Relaxed point defects in LiSrN (Pnma)

Each is one defect in a periodic cell, named by the atoms that it adds and removes. Nearby atoms may have rearranged, and its site needn't be the most stable one. Unless it was free, the lattice is the bulk crystal's, which may come from another functional.

Sr in place of one N atom (Li16N15Sr17, charge -2, atomic moments summing to 0.3 μB), loosely relaxed in r2SCAN:
48
Lattice="0 7.5228 5.7797 0 7.5228 -5.7797 -9.1224 0 5.7797" pbc="T T T"
Sr -2.501 8.038 -2.525
N -4.933 6.646 -1.572
N -0.727 2.898 -1.42
N -0.757 10.208 -1.381
N -0.761 6.57 -1.302
Li -0.26 8.378 -0.557
Li -0.43 4.767 -0.5
Li -0.288 12.043 -0.549
Sr -3.032 10.386 -0.1
Sr -2.992 2.699 -0.009
Sr -2.986 6.506 0.095
Sr -5.792 8.464 0.129
Sr -5.886 4.824 0.212
N -3.765 12.259 1.548
N -3.778 4.693 1.634
N -3.675 8.487 1.6
Li -4.555 14.054 2.234
Sr -9.089 9.117 2.342
Li -4.329 2.808 2.372
Li -4.097 10.391 2.489
Li -4.193 6.58 2.559
Sr -1.439 4.594 2.723
Sr -1.422 8.483 2.712
Sr -1.38 12.294 2.652
Sr -7.604 2.701 2.949
Sr -7.58 6.326 3.118
Li -4.967 8.526 3.232
Sr -7.099 10.943 3.242
Li -5.14 0.95 3.259
Li -4.752 4.653 3.393
Li -4.431 12.328 3.495
N -5.176 2.803 4.195
N -5.287 6.467 4.217
N -0.827 6.472 4.287
N -4.99 10.519 4.289
Li -0.338 8.385 5.171
Sr -3.039 6.675 5.673
Sr -6.129 8.492 5.704
Li -8.566 3.083 5.869
Sr -5.94 4.632 5.906
Li -8.845 13.869 6.132
Li -8.772 6.546 6.247
Li -8.766 10.204 6.189
N -8.314 11.986 6.993
N -8.383 4.706 7.061
N -8.36 8.38 7.088
N -4.254 8.427 7.277
Sr -7.707 6.671 8.826

Sr in place of one Li atom (Li15N16Sr17, charge +1), relaxed in r2SCAN:
48
Lattice="0 7.5228 5.7797 0 7.5228 -5.7797 -9.1224 0 5.7797" pbc="T T T"
Sr -1.401 8.468 -3.024
N -5.348 6.602 -1.649
N -0.73 2.794 -1.267
N -0.803 6.562 -1.31
N -0.803 10.365 -1.31
Li -0.325 0.941 -0.42
Li -0.367 4.674 -0.396
Li -0.347 8.465 -0.434
Li -0.369 12.257 -0.396
Sr -3.113 6.582 -0.176
Sr -3.111 10.354 -0.18
Sr -3.098 2.827 -0.115
Sr -6.041 8.464 -0.138
Sr -5.994 4.761 0.171
Li -8.716 6.585 0.467
N -8.153 8.461 1.445
N -3.678 8.471 1.47
N -3.751 4.704 1.595
N -3.748 12.229 1.594
Li -4.184 2.843 2.442
Li -4.183 14.088 2.443
Li -4.027 6.44 2.501
Li -4.03 10.487 2.495
Sr -1.458 4.729 2.774
Sr -1.414 8.468 2.757
Sr -1.459 12.198 2.777
Sr -5.577 8.463 2.916
Sr -7.686 2.809 2.993
Sr -7.804 6.393 3.106
Sr -7.804 10.532 3.105
Li -4.832 0.944 3.249
Li -4.937 4.66 3.343
Li -4.933 12.269 3.343
N -5.351 2.806 4.13
N -5.317 6.45 4.264
N -5.317 10.479 4.256
N -0.732 6.612 4.509
Sr -3.099 6.583 5.666
Sr -5.99 4.644 5.954
Sr -5.975 8.461 6.046
Li -8.716 2.821 6.245
Li -8.8 6.577 6.213
Li -8.801 10.352 6.212
N -8.377 4.722 7.103
N -8.331 8.463 7.076
N -8.378 12.205 7.102
N -3.734 8.468 7.351
Sr -7.685 6.595 8.772
